Relaxed structures from a DFT study of these cases:
- HfCl4 adsorbed on a full inhibitor layer of 1,2,4-triazole (bound by triazole → C2H3N3*; 3.8 per nm²) on bare Ru(0001)
- the reaction HfCl4 → HfCl3* + Cl* at a full inhibitor layer of 1,2,4-triazole (bound by triazole → C2H3N3*; 3.8 per nm²) on bare Ru(0001)
- the reaction [C2H2N3]H* + HfCl4 → [C2H2N3]HfCl3* + HCl at a full inhibitor layer of 1,2,4-triazole (bound by triazole → C2H3N3*; 3.8 per nm²) on bare Ru(0001)
- HfCl4 adsorbed on a full inhibitor layer of 1,2,4-triazole (bound by triazole → C2H3N3*; 3.8 per nm²), less one molecule per cell, on bare Ru(0001)
- the reaction HfCl4 → HfCl3* + Cl* at a full inhibitor layer of 1,2,4-triazole (bound by triazole → C2H3N3*; 3.8 per nm²), less one molecule per cell, on bare Ru(0001)

They can include metastable forms and reference structures, such as a clean host or a free molecule. Learned potentials proposed many of the starting structures, and made any amorphous part.

A slab (C12Cl4H18HfN18Ru100), relaxed in r2SCAN+rVV10 with the first 50 atoms held:
153
Lattice="13.485 0 0 -6.7425 11.6784 0 0 0 27.5" pbc="T T F"
Ru 0 1.557 6
Ru 2.697 1.557 6
Ru 5.394 1.557 6
Ru 8.091 1.557 6
Ru 10.788 1.557 6
Ru -1.349 3.893 6
Ru 1.348 3.893 6
Ru 4.045 3.893 6
Ru 6.742 3.893 6
Ru 9.439 3.893 6
Ru -2.697 6.229 6
Ru 0 6.229 6
Ru 2.697 6.229 6
Ru 5.394 6.229 6
Ru 8.091 6.229 6
Ru -4.046 8.564 6
Ru -1.349 8.564 6
Ru 1.348 8.564 6
Ru 4.045 8.564 6
Ru 6.742 8.564 6
Ru -5.394 10.9 6
Ru -2.697 10.9 6
Ru 0 10.9 6
Ru 2.697 10.9 6
Ru 5.394 10.9 6
Ru 1.348 0.779 8.126
Ru 4.045 0.779 8.126
Ru 6.742 0.779 8.126
Ru 9.439 0.779 8.126
Ru 12.136 0.779 8.126
Ru 0 3.114 8.126
Ru 2.697 3.114 8.126
Ru 5.394 3.114 8.126
Ru 8.091 3.114 8.126
Ru 10.788 3.114 8.126
Ru -1.349 5.45 8.126
Ru 1.348 5.45 8.126
Ru 4.045 5.45 8.126
Ru 6.742 5.45 8.126
Ru 9.439 5.45 8.126
Ru -2.697 7.786 8.126
Ru 0 7.786 8.126
Ru 2.697 7.786 8.126
Ru 5.394 7.786 8.126
Ru 8.091 7.786 8.126
Ru -4.046 10.121 8.126
Ru -1.349 10.121 8.126
Ru 1.348 10.121 8.126
Ru 4.045 10.121 8.126
Ru 6.742 10.121 8.126
Ru -0.004 1.546 10.218
Ru 10.778 1.563 10.232
Ru -1.367 3.874 10.236
Ru 1.339 3.904 10.218
Ru 4.033 3.908 10.231
Ru 6.74 3.9 10.236
Ru 0.005 6.248 10.234
Ru 5.399 6.234 10.234
Ru 2.707 6.255 10.235
Ru 4.051 8.545 10.228
Ru 2.685 10.903 10.242
Ru 5.397 10.894 10.222
Ru 5.387 1.547 10.254
Ru 2.697 1.555 10.252
Ru 8.075 1.551 10.262
Ru 9.449 3.886 10.26
Ru -2.683 6.238 10.271
Ru 8.098 6.242 10.25
Ru -4.041 8.558 10.28
Ru -1.368 8.584 10.265
Ru 1.355 8.57 10.265
Ru 6.746 8.56 10.263
Ru -5.378 10.881 10.258
Ru -2.697 10.907 10.278
Ru -0.006 10.904 10.251
Ru 2.655 3.123 12.243
Ru 1.336 0.744 12.256
Ru 9.43 0.725 12.31
Ru 12.108 0.793 12.27
Ru -0.007 3.106 12.289
Ru 8.086 3.113 12.272
Ru 5.369 3.172 12.255
Ru -1.293 5.398 12.283
Ru 1.323 5.417 12.264
Ru 9.457 5.413 12.277
Ru 4.053 5.45 12.319
Ru 6.78 5.487 12.282
Ru -0.024 7.815 12.28
Ru 5.353 7.838 12.348
Ru 4.035 10.089 12.254
Ru -1.337 10.165 12.334
Ru 1.371 10.181 12.319
Ru 6.765 10.176 12.295
Ru 3.974 0.835 12.366
Ru 6.699 0.891 12.353
Ru 10.746 3.102 12.362
Ru 8.086 7.712 12.353
Ru -2.666 7.762 12.364
Ru 2.626 7.769 12.38
Ru -4.054 10.08 12.362
N 0.362 4.544 13.831
N 7.471 6.556 14.125
N 2.143 11.376 14.128
N 6.934 1.542 14.246
N 2.092 2.959 14.225
N -6.312 11.06 14.239
N 12.164 0.857 14.312
N 5.498 3.388 14.305
N 9.221 5.083 14.317
N -0.034 7.516 14.334
N 2.309 7.461 14.316
N 5.354 8.128 14.331
N 3.912 9.942 14.303
N 3.512 1.154 14.397
N 10.603 3.193 14.359
N 4.24 5.297 14.359
C 0.832 3.482 14.485
N -2.354 7.486 14.527
N -4.264 9.934 14.466
H 8.161 0.238 14.63
H 6.689 7.037 14.617
H 11.579 1.544 14.807
C 8.177 5.693 14.85
Cl -1.077 10.399 14.756
C 13.042 0.162 14.94
C 2.654 1.971 14.945
C 6.34 2.477 14.893
H 3.818 6.051 14.902
H -3.04 6.816 14.876
C -1.111 7.109 14.948
C 1.217 7.353 14.946
C 2.936 10.606 14.874
C 9.907 4.053 14.979
C 4.917 4.384 14.988
C 4.675 8.991 14.964
C -5.33 10.446 14.969
H 3.91 0.502 15.068
H 0.272 3.07 15.33
H -1.025 6.496 15.843
H 7.877 5.47 15.875
H 2.744 10.501 15.944
H 13.151 0.213 16.027
H 2.388 1.851 15.999
H 6.489 2.58 15.979
H 1.18 7.151 16.024
Hf -2.877 9.247 16.028
H 9.796 4.045 16.073
H 5.032 4.415 16.075
H 4.652 9.027 16.062
H -5.501 10.447 16.052
Cl 8.948 7.826 17.01
Cl -3.278 11.22 17.352
Cl -1.162 8.524 17.587

A slab (C12H18N18Ru100), relaxed in r2SCAN+rVV10 with the first 50 atoms held:
148
Lattice="13.485 0 0 -6.7425 11.6784 0 0 0 25" pbc="T T F"
Ru 0 1.557 6
Ru 2.697 1.557 6
Ru 5.394 1.557 6
Ru 8.091 1.557 6
Ru 10.788 1.557 6
Ru -1.349 3.893 6
Ru 1.348 3.893 6
Ru 4.045 3.893 6
Ru 6.742 3.893 6
Ru 9.439 3.893 6
Ru -2.697 6.229 6
Ru 0 6.229 6
Ru 2.697 6.229 6
Ru 5.394 6.229 6
Ru 8.091 6.229 6
Ru -4.046 8.564 6
Ru -1.349 8.564 6
Ru 1.348 8.564 6
Ru 4.045 8.564 6
Ru 6.742 8.564 6
Ru -5.394 10.9 6
Ru -2.697 10.9 6
Ru 0 10.9 6
Ru 2.697 10.9 6
Ru 5.394 10.9 6
Ru 1.348 0.779 8.126
Ru 4.045 0.779 8.126
Ru 6.742 0.779 8.126
Ru 9.439 0.779 8.126
Ru 12.136 0.779 8.126
Ru 0 3.114 8.126
Ru 2.697 3.114 8.126
Ru 5.394 3.114 8.126
Ru 8.091 3.114 8.126
Ru 10.788 3.114 8.126
Ru -1.349 5.45 8.126
Ru 1.348 5.45 8.126
Ru 4.045 5.45 8.126
Ru 6.742 5.45 8.126
Ru 9.439 5.45 8.126
Ru -2.697 7.786 8.126
Ru 0 7.786 8.126
Ru 2.697 7.786 8.126
Ru 5.394 7.786 8.126
Ru 8.091 7.786 8.126
Ru -4.046 10.121 8.126
Ru -1.349 10.121 8.126
Ru 1.348 10.121 8.126
Ru 4.045 10.121 8.126
Ru 6.742 10.121 8.126
Ru -0.01 1.548 10.224
Ru 10.776 1.562 10.24
Ru -1.368 3.875 10.239
Ru 1.342 3.902 10.222
Ru 4.04 3.906 10.239
Ru 6.739 3.9 10.244
Ru 0.007 6.241 10.235
Ru 5.401 6.234 10.24
Ru 2.711 6.253 10.243
Ru 4.048 8.543 10.233
Ru -1.364 8.573 10.246
Ru 2.68 10.909 10.242
Ru 5.394 10.898 10.226
Ru 5.393 1.548 10.265
Ru 8.073 1.546 10.266
Ru 2.701 1.556 10.252
Ru 9.45 3.884 10.258
Ru -2.682 6.23 10.26
Ru 8.097 6.24 10.251
Ru -4.047 8.56 10.258
Ru 1.366 8.57 10.266
Ru 6.743 8.563 10.262
Ru -5.38 10.882 10.256
Ru -2.695 10.901 10.254
Ru -0.01 10.903 10.251
Ru 1.337 0.761 12.246
Ru 9.411 0.73 12.325
Ru 12.101 0.795 12.282
Ru -0.002 3.109 12.297
Ru 2.662 3.119 12.25
Ru 8.089 3.126 12.269
Ru 5.378 3.157 12.272
Ru -1.289 5.41 12.297
Ru 1.325 5.423 12.276
Ru 4.063 5.444 12.331
Ru 9.462 5.42 12.275
Ru 6.788 5.487 12.295
Ru 8.092 7.72 12.343
Ru -2.651 7.797 12.333
Ru -0.015 7.817 12.271
Ru -1.342 10.14 12.282
Ru 4.027 10.093 12.257
Ru 1.342 10.178 12.328
Ru 6.753 10.187 12.301
Ru 3.976 0.802 12.368
Ru 6.669 0.855 12.398
Ru 10.746 3.109 12.37
Ru 2.625 7.758 12.398
Ru 5.351 7.839 12.355
Ru -4.079 10.077 12.357
N 0.369 4.561 13.837
N 7.53 6.619 14.143
N 2.104 11.345 14.136
N 2.077 2.932 14.236
N 12.155 0.844 14.327
N 5.449 3.296 14.327
N 9.293 5.16 14.32
N 2.288 7.514 14.348
N -0.037 7.774 14.325
N 5.345 8.119 14.346
N 3.908 9.945 14.302
N 7.08 10.951 14.278
N 3.41 1.048 14.392
N 6.7 1.31 14.352
N 10.648 3.251 14.367
N 4.257 5.259 14.368
N -2.313 8.045 14.352
N -4.318 9.892 14.364
C 0.805 3.467 14.463
H 8.099 0.166 14.648
H 6.748 7.096 14.636
H 11.611 1.56 14.823
C 2.543 1.877 14.921
C 8.306 5.827 14.88
H 3.848 6.014 14.919
H -3.102 8.471 14.856
C 2.928 10.598 14.875
C 13.02 0.117 14.956
H 3.654 0.277 15.004
C 6.162 2.297 14.96
C 9.999 4.152 14.982
C 4.885 4.309 14.998
C 1.177 7.597 14.963
C -1.176 7.967 14.989
C 4.67 8.993 14.966
C -5.346 10.348 14.95
H 0.217 3.04 15.281
H 2.165 1.701 15.934
H 8.09 5.692 15.944
H 13.153 0.2 16.04
H -5.445 10.316 16.048
H 2.756 10.499 15.95
H 6.244 2.394 16.054
H 9.939 4.183 16.08
H 4.965 4.321 16.09
H 1.127 7.511 16.06
H -1.14 8.093 16.075
H 4.642 9.043 16.064

A slab (C12Cl4H18HfN18Ru100), relaxed in r2SCAN+rVV10 with the first 50 atoms held:
153
Lattice="13.485 0 0 -6.7425 11.6784 0 0 0 27.5" pbc="T T F"
Ru 0 1.557 6
Ru 2.697 1.557 6
Ru 5.394 1.557 6
Ru 8.091 1.557 6
Ru 10.788 1.557 6
Ru -1.349 3.893 6
Ru 1.348 3.893 6
Ru 4.045 3.893 6
Ru 6.742 3.893 6
Ru 9.439 3.893 6
Ru -2.697 6.229 6
Ru 0 6.229 6
Ru 2.697 6.229 6
Ru 5.394 6.229 6
Ru 8.091 6.229 6
Ru -4.046 8.564 6
Ru -1.349 8.564 6
Ru 1.348 8.564 6
Ru 4.045 8.564 6
Ru 6.742 8.564 6
Ru -5.394 10.9 6
Ru -2.697 10.9 6
Ru 0 10.9 6
Ru 2.697 10.9 6
Ru 5.394 10.9 6
Ru 1.348 0.779 8.126
Ru 4.045 0.779 8.126
Ru 6.742 0.779 8.126
Ru 9.439 0.779 8.126
Ru 12.136 0.779 8.126
Ru 0 3.114 8.126
Ru 2.697 3.114 8.126
Ru 5.394 3.114 8.126
Ru 8.091 3.114 8.126
Ru 10.788 3.114 8.126
Ru -1.349 5.45 8.126
Ru 1.348 5.45 8.126
Ru 4.045 5.45 8.126
Ru 6.742 5.45 8.126
Ru 9.439 5.45 8.126
Ru -2.697 7.786 8.126
Ru 0 7.786 8.126
Ru 2.697 7.786 8.126
Ru 5.394 7.786 8.126
Ru 8.091 7.786 8.126
Ru -4.046 10.121 8.126
Ru -1.349 10.121 8.126
Ru 1.348 10.121 8.126
Ru 4.045 10.121 8.126
Ru 6.742 10.121 8.126
Ru 2.699 1.546 10.241
Ru -0.001 1.564 10.231
Ru 10.781 1.564 10.232
Ru -1.361 3.873 10.249
Ru 1.34 3.903 10.232
Ru 4.033 3.903 10.224
Ru 6.747 3.892 10.231
Ru 0.009 6.241 10.23
Ru 5.398 6.24 10.221
Ru 2.696 6.254 10.24
Ru 4.062 8.541 10.245
Ru -0.011 10.908 10.226
Ru 2.684 10.899 10.247
Ru 5.397 10.907 10.231
Ru 5.399 1.545 10.274
Ru 8.072 1.558 10.271
Ru 9.448 3.883 10.251
Ru -2.692 6.238 10.266
Ru 8.095 6.248 10.254
Ru -4.041 8.561 10.28
Ru -1.368 8.575 10.251
Ru 1.368 8.565 10.256
Ru 6.738 8.551 10.275
Ru -5.378 10.885 10.26
Ru -2.702 10.903 10.272
Ru 2.67 3.104 12.246
Ru 6.743 5.456 12.235
Ru 1.315 0.729 12.277
Ru 9.471 0.724 12.318
Ru 12.142 0.849 12.277
Ru 0.01 3.143 12.306
Ru 8.061 3.096 12.299
Ru 5.373 3.183 12.253
Ru -1.327 5.423 12.26
Ru 1.324 5.412 12.292
Ru 9.424 5.431 12.273
Ru 4.04 5.47 12.299
Ru -0.003 7.798 12.267
Ru 1.309 10.144 12.274
Ru 4.046 10.123 12.259
Ru 6.741 10.121 12.264
Ru -1.341 10.152 12.282
Ru 4.004 0.828 12.368
Ru 10.725 3.141 12.368
Ru 8.106 7.741 12.359
Ru -2.643 7.771 12.358
Ru 2.643 7.788 12.373
Ru 5.385 7.829 12.388
Ru -4.06 10.111 12.371
Ru 6.749 0.876 12.493
N 0.595 4.504 13.977
N 7.397 2.108 14.113
N 0.881 0.234 14.286
N 9.548 0.366 14.348
N 12.331 1.249 14.294
N 2.387 2.999 14.282
N 10.502 3.301 14.347
N 5.629 3.637 14.284
N 9.182 5.24 14.336
N 4.239 5.449 14.348
N 0.018 7.678 14.339
N 2.369 7.666 14.338
N 5.495 8.28 14.323
N 4.083 10.146 14.315
Cl -0.106 10.773 14.262
N 3.811 1.197 14.428
N -4.331 10.161 14.442
N 8.083 7.278 14.477
N -2.3 7.424 14.47
C 1.283 3.675 14.724
H -2.744 6.535 14.729
H 11.614 1.824 14.761
C 6.685 2.957 14.792
H 7.176 7.652 14.839
H 8.957 1.016 14.872
H 3.83 6.227 14.869
C 4.856 9.2 14.946
C -0.147 0.812 14.959
C 3.046 2.078 15.01
C 9.805 4.15 14.978
C 5.025 4.635 14.971
C 8.379 6.064 14.985
C -1.037 7.395 15.026
C 1.282 7.635 14.976
C -5.09 11.052 14.985
C 3.41 11.087 14.987
H 4.257 0.548 15.073
Hf -3.802 8.567 15.744
H 6.961 3.18 15.836
H 0.963 3.48 15.757
H 5.239 4.746 16.038
H 7.992 5.79 15.969
H 4.926 9.28 16.039
H -0.106 0.86 16.051
H 2.911 2.066 16.096
H 9.686 4.125 16.068
H -0.957 7.094 16.072
H 1.239 7.556 16.07
H 3.377 11.034 16.078
H -5.192 11.109 16.074
Cl -2.258 10.053 16.793
Cl 7.762 8.863 17.188
Cl -3.191 6.727 17.329

A slab (C12Cl4H18HfN18Ru100), relaxed in r2SCAN+rVV10 with the first 50 atoms held:
153
Lattice="13.485 0 0 -6.7425 11.6784 0 0 0 27.5" pbc="T T F"
Ru 0 1.557 6
Ru 2.697 1.557 6
Ru 5.394 1.557 6
Ru 8.091 1.557 6
Ru 10.788 1.557 6
Ru -1.349 3.893 6
Ru 1.348 3.893 6
Ru 4.045 3.893 6
Ru 6.742 3.893 6
Ru 9.439 3.893 6
Ru -2.697 6.229 6
Ru 0 6.229 6
Ru 2.697 6.229 6
Ru 5.394 6.229 6
Ru 8.091 6.229 6
Ru -4.046 8.564 6
Ru -1.349 8.564 6
Ru 1.348 8.564 6
Ru 4.045 8.564 6
Ru 6.742 8.564 6
Ru -5.394 10.9 6
Ru -2.697 10.9 6
Ru 0 10.9 6
Ru 2.697 10.9 6
Ru 5.394 10.9 6
Ru 1.348 0.779 8.126
Ru 4.045 0.779 8.126
Ru 6.742 0.779 8.126
Ru 9.439 0.779 8.126
Ru 12.136 0.779 8.126
Ru 0 3.114 8.126
Ru 2.697 3.114 8.126
Ru 5.394 3.114 8.126
Ru 8.091 3.114 8.126
Ru 10.788 3.114 8.126
Ru -1.349 5.45 8.126
Ru 1.348 5.45 8.126
Ru 4.045 5.45 8.126
Ru 6.742 5.45 8.126
Ru 9.439 5.45 8.126
Ru -2.697 7.786 8.126
Ru 0 7.786 8.126
Ru 2.697 7.786 8.126
Ru 5.394 7.786 8.126
Ru 8.091 7.786 8.126
Ru -4.046 10.121 8.126
Ru -1.349 10.121 8.126
Ru 1.348 10.121 8.126
Ru 4.045 10.121 8.126
Ru 6.742 10.121 8.126
Ru 2.697 1.547 10.238
Ru 0 1.566 10.233
Ru 8.092 1.563 10.242
Ru 10.782 1.561 10.229
Ru 1.343 3.905 10.232
Ru 4.044 3.898 10.225
Ru 9.444 3.878 10.242
Ru 0.007 6.24 10.232
Ru 5.406 6.237 10.226
Ru 2.694 6.253 10.234
Ru 4.062 8.54 10.248
Ru -0.014 10.902 10.234
Ru 2.694 10.897 10.241
Ru 5.398 10.905 10.236
Ru 5.383 1.564 10.255
Ru -1.358 3.877 10.25
Ru 6.751 3.889 10.254
Ru -2.693 6.237 10.265
Ru 8.081 6.239 10.267
Ru 6.736 8.547 10.282
Ru -4.046 8.558 10.281
Ru -1.372 8.573 10.252
Ru 1.366 8.566 10.254
Ru -5.382 10.885 10.264
Ru -2.711 10.901 10.267
Ru 2.679 3.11 12.244
Ru 1.32 0.735 12.278
Ru 9.458 0.744 12.31
Ru 6.734 0.764 12.278
Ru 12.152 0.848 12.281
Ru 0.019 3.147 12.305
Ru 8.059 3.06 12.325
Ru 5.396 3.18 12.286
Ru -1.324 5.428 12.263
Ru 1.322 5.418 12.293
Ru 6.724 5.405 12.295
Ru 9.426 5.429 12.277
Ru 4.02 5.494 12.285
Ru -0.008 7.805 12.265
Ru -1.344 10.145 12.286
Ru 1.304 10.148 12.269
Ru 4.039 10.136 12.259
Ru 6.739 10.117 12.272
Ru 4.022 0.845 12.353
Ru 10.743 3.149 12.362
Ru 8.104 7.736 12.369
Ru -2.652 7.769 12.354
Ru 2.639 7.791 12.37
Ru 5.384 7.84 12.396
Ru -4.061 10.115 12.369
N 0.614 4.524 13.99
N 5.904 4.165 14.196
N 0.941 0.28 14.295
N 9.548 0.462 14.345
N 12.379 1.268 14.295
N 7.774 2.754 14.299
N 2.423 3.04 14.28
N 10.662 3.39 14.333
N 4.113 5.574 14.335
N 0.003 7.746 14.337
N 2.351 7.732 14.339
N 5.498 8.364 14.312
N 4.054 10.214 14.312
Cl -0.081 10.91 14.26
N 3.91 1.293 14.415
N 9.31 5.303 14.351
N -4.282 10.199 14.442
N 8.126 7.293 14.493
N -2.315 7.51 14.48
C 1.324 3.715 14.735
H -2.753 6.616 14.737
H 11.678 1.873 14.755
H 3.583 6.284 14.848
H 9.043 1.174 14.881
C 6.834 3.37 14.88
C 5.057 4.937 14.929
H 7.224 7.643 14.873
C 4.851 9.28 14.937
C -0.089 0.856 14.963
C 3.13 2.157 15.008
C 9.979 4.238 14.982
C 8.478 6.092 15.003
C -1.053 7.488 15.033
C 1.264 7.714 14.976
C -5.017 11.108 14.992
C 3.417 11.184 14.983
H 4.398 0.673 15.059
H 1.029 3.533 15.778
Hf -3.806 8.63 15.796
H 6.691 3.31 15.97
H 5.23 5.034 16.004
H 8.115 5.805 15.991
H 4.93 9.363 16.029
H -0.042 0.926 16.053
H 3.026 2.158 16.096
H 9.907 4.226 16.075
H -0.968 7.217 16.086
H 1.219 7.655 16.071
H -5.087 11.191 16.082
H 3.428 11.159 16.076
Cl -2.28 10.138 16.842
Cl 7.709 8.886 17.174
Cl -3.149 6.823 17.384

A slab (C12H18N18Ru100), relaxed in r2SCAN+rVV10 with the first 50 atoms held:
148
Lattice="13.485 0 0 -6.7425 11.6784 0 0 0 25" pbc="T T F"
Ru 0 1.557 6
Ru 2.697 1.557 6
Ru 5.394 1.557 6
Ru 8.091 1.557 6
Ru 10.788 1.557 6
Ru -1.349 3.893 6
Ru 1.348 3.893 6
Ru 4.045 3.893 6
Ru 6.742 3.893 6
Ru 9.439 3.893 6
Ru -2.697 6.229 6
Ru 0 6.229 6
Ru 2.697 6.229 6
Ru 5.394 6.229 6
Ru 8.091 6.229 6
Ru -4.046 8.564 6
Ru -1.349 8.564 6
Ru 1.348 8.564 6
Ru 4.045 8.564 6
Ru 6.742 8.564 6
Ru -5.394 10.9 6
Ru -2.697 10.9 6
Ru 0 10.9 6
Ru 2.697 10.9 6
Ru 5.394 10.9 6
Ru 1.348 0.779 8.126
Ru 4.045 0.779 8.126
Ru 6.742 0.779 8.126
Ru 9.439 0.779 8.126
Ru 12.136 0.779 8.126
Ru 0 3.114 8.126
Ru 2.697 3.114 8.126
Ru 5.394 3.114 8.126
Ru 8.091 3.114 8.126
Ru 10.788 3.114 8.126
Ru -1.349 5.45 8.126
Ru 1.348 5.45 8.126
Ru 4.045 5.45 8.126
Ru 6.742 5.45 8.126
Ru 9.439 5.45 8.126
Ru -2.697 7.786 8.126
Ru 0 7.786 8.126
Ru 2.697 7.786 8.126
Ru 5.394 7.786 8.126
Ru 8.091 7.786 8.126
Ru -4.046 10.121 8.126
Ru -1.349 10.121 8.126
Ru 1.348 10.121 8.126
Ru 4.045 10.121 8.126
Ru 6.742 10.121 8.126
Ru 2.699 1.55 10.248
Ru 0.003 1.558 10.23
Ru 8.089 1.563 10.24
Ru 10.775 1.565 10.229
Ru 1.345 3.901 10.227
Ru 4.044 3.896 10.23
Ru 9.447 3.878 10.245
Ru 0.002 6.24 10.232
Ru 5.405 6.242 10.233
Ru 2.7 6.259 10.235
Ru -1.366 8.572 10.242
Ru 2.69 10.901 10.237
Ru 5.396 10.9 10.236
Ru 5.387 1.557 10.259
Ru -1.364 3.872 10.254
Ru 6.749 3.891 10.258
Ru -2.691 6.228 10.26
Ru 8.082 6.236 10.267
Ru 4.06 8.539 10.252
Ru -4.052 8.557 10.257
Ru 1.365 8.568 10.255
Ru 6.732 8.561 10.284
Ru -5.38 10.889 10.263
Ru -2.696 10.904 10.251
Ru -0.018 10.905 10.262
Ru 2.677 3.115 12.248
Ru 1.334 0.729 12.282
Ru 9.427 0.733 12.307
Ru 6.729 0.769 12.292
Ru 12.124 0.837 12.271
Ru 0.014 3.134 12.307
Ru 8.058 3.058 12.331
Ru 5.393 3.174 12.286
Ru -1.309 5.426 12.281
Ru 1.32 5.422 12.276
Ru 6.734 5.413 12.301
Ru 9.437 5.436 12.278
Ru 4.018 5.484 12.29
Ru -2.655 7.799 12.324
Ru -0.014 7.816 12.268
Ru -4.048 10.102 12.347
Ru -1.335 10.146 12.28
Ru 1.309 10.139 12.268
Ru 4.02 10.122 12.266
Ru 6.758 10.178 12.307
Ru 4.026 0.821 12.387
Ru 10.747 3.145 12.383
Ru 8.093 7.731 12.354
Ru 2.62 7.779 12.392
Ru 5.37 7.848 12.417
N 0.483 4.556 13.904
N 5.84 4.045 14.221
N -6.12 11.375 14.2
N 9.377 0.35 14.332
N 12.271 1.054 14.306
N 7.761 2.702 14.304
N 2.241 2.992 14.259
N 10.751 3.437 14.349
N 9.436 5.38 14.33
N 4.077 5.493 14.336
N -0.042 7.82 14.322
N -2.322 8.054 14.343
N 3.948 10.143 14.318
N 3.694 1.212 14.436
N 8.022 7.196 14.367
N 2.289 7.656 14.357
N 5.363 8.273 14.359
N -4.186 10.057 14.36
C 1.021 3.562 14.582
H 11.687 1.742 14.798
H 3.533 6.196 14.845
H -3.108 8.483 14.844
C 13.213 0.427 14.916
H 8.87 1.069 14.86
C 6.802 3.291 14.891
C 4.996 4.826 14.939
H 7.312 7.692 14.909
C -5.15 10.655 14.913
C 2.837 2.037 14.986
C 10.142 4.373 14.966
C 8.669 6.245 14.993
C 1.174 7.71 14.967
C -1.186 8.009 14.981
C 4.689 9.172 14.964
C 3.257 11.076 14.976
H 4.059 0.522 15.083
H 0.516 3.184 15.479
H -0.148 0.487 16.003
H 2.578 1.94 16.045
H 6.674 3.232 15.984
H 5.148 4.903 16.02
H -5.293 10.645 16.006
H 10.14 4.42 16.065
H 8.564 6.131 16.077
H 1.123 7.655 16.066
H -1.151 8.164 16.063
H 4.677 9.224 16.064
H 3.227 11.035 16.069

A slab (C12Cl3H17HfN18Ru100), relaxed in r2SCAN+rVV10 with the first 50 atoms held:
151
Lattice="13.485 0 0 -6.7425 11.6784 0 0 0 27.5" pbc="T T F"
Ru 0 1.557 6
Ru 2.697 1.557 6
Ru 5.394 1.557 6
Ru 8.091 1.557 6
Ru 10.788 1.557 6
Ru -1.349 3.893 6
Ru 1.348 3.893 6
Ru 4.045 3.893 6
Ru 6.742 3.893 6
Ru 9.439 3.893 6
Ru -2.697 6.229 6
Ru 0 6.229 6
Ru 2.697 6.229 6
Ru 5.394 6.229 6
Ru 8.091 6.229 6
Ru -4.046 8.564 6
Ru -1.349 8.564 6
Ru 1.348 8.564 6
Ru 4.045 8.564 6
Ru 6.742 8.564 6
Ru -5.394 10.9 6
Ru -2.697 10.9 6
Ru 0 10.9 6
Ru 2.697 10.9 6
Ru 5.394 10.9 6
Ru 1.348 0.779 8.126
Ru 4.045 0.779 8.126
Ru 6.742 0.779 8.126
Ru 9.439 0.779 8.126
Ru 12.136 0.779 8.126
Ru 0 3.114 8.126
Ru 2.697 3.114 8.126
Ru 5.394 3.114 8.126
Ru 8.091 3.114 8.126
Ru 10.788 3.114 8.126
Ru -1.349 5.45 8.126
Ru 1.348 5.45 8.126
Ru 4.045 5.45 8.126
Ru 6.742 5.45 8.126
Ru 9.439 5.45 8.126
Ru -2.697 7.786 8.126
Ru 0 7.786 8.126
Ru 2.697 7.786 8.126
Ru 5.394 7.786 8.126
Ru 8.091 7.786 8.126
Ru -4.046 10.121 8.126
Ru -1.349 10.121 8.126
Ru 1.348 10.121 8.126
Ru 4.045 10.121 8.126
Ru 6.742 10.121 8.126
Ru -0.012 1.543 10.221
Ru 10.772 1.55 10.245
Ru -1.369 3.872 10.234
Ru 1.341 3.903 10.216
Ru 4.036 3.904 10.231
Ru 6.741 3.894 10.235
Ru 0 6.247 10.233
Ru 5.402 6.226 10.228
Ru 8.095 6.236 10.248
Ru 2.704 6.26 10.231
Ru 4.049 8.541 10.223
Ru 2.68 10.907 10.25
Ru 5.395 10.897 10.222
Ru 8.079 1.545 10.275
Ru 2.701 1.56 10.251
Ru 5.389 1.551 10.263
Ru 9.449 3.877 10.253
Ru -2.688 6.231 10.257
Ru -4.043 8.559 10.263
Ru -1.362 8.587 10.266
Ru 1.357 8.578 10.272
Ru 6.749 8.558 10.256
Ru -5.374 10.879 10.251
Ru -2.691 10.903 10.263
Ru -0.005 10.911 10.287
Ru 1.34 0.764 12.237
Ru 2.651 3.132 12.248
Ru 4.05 10.067 12.247
Ru 12.112 0.782 12.287
Ru -0.007 3.098 12.276
Ru 8.093 3.117 12.265
Ru 5.355 3.181 12.267
Ru -1.297 5.397 12.288
Ru 1.315 5.426 12.258
Ru 9.458 5.394 12.271
Ru 4.036 5.467 12.295
Ru 6.788 5.473 12.286
Ru -2.66 7.74 12.337
Ru -0.021 7.802 12.281
Ru 5.371 7.806 12.323
Ru -4.086 10.048 12.35
Ru 6.757 10.183 12.286
Ru 9.417 0.726 12.357
Ru 3.951 0.82 12.354
Ru 6.673 0.887 12.406
Ru 10.755 3.093 12.358
Ru 8.098 7.706 12.355
Ru 2.615 7.767 12.397
Ru -1.363 10.157 12.357
Ru 1.382 10.168 12.353
N 0.322 4.587 13.808
N 7.504 6.491 14.129
N 2.016 2.962 14.23
N 2.232 11.235 14.195
N 12.191 0.818 14.332
N 10.695 3.208 14.348
N 5.306 3.424 14.326
N 9.274 5.056 14.311
N 4.123 5.377 14.333
N 2.286 7.537 14.343
N -0.05 7.587 14.324
N 5.421 8 14.318
N -4.392 9.727 14.304
N 4.073 9.864 14.278
N 7.043 10.855 14.285
N 3.295 1.043 14.364
N 6.489 1.44 14.446
C 0.744 3.499 14.449
N -2.34 7.494 14.368
H 6.715 6.98 14.611
H 11.658 1.54 14.831
H 3.677 6.148 14.841
Cl -1.473 10.356 14.8
C 2.446 1.883 14.903
C 8.276 5.703 14.874
C -5.389 10.21 14.926
C 3.154 10.547 14.889
C 13.028 0.057 14.963
H 3.546 0.264 14.968
C 5.928 2.454 15.013
C 10.014 4.075 14.976
C 4.72 4.445 14.989
C -1.196 7.468 14.996
C 1.17 7.476 14.958
H -3.153 7.551 14.971
C 4.82 8.909 14.952
H 0.147 3.078 15.264
Hf 0.636 11.529 15.407
H 2.058 1.7 15.91
H 8.056 5.558 15.936
H 13.158 0.133 16.047
H 1.131 7.328 16.043
H 4.819 8.98 16.047
H -5.456 10.163 16.025
H 3.104 10.506 15.984
H 5.96 2.557 16.105
H 9.939 4.079 16.071
H 4.767 4.45 16.081
H -1.158 7.384 16.083
Cl 8.372 1.438 16.924
Cl 0.613 9.927 17.252
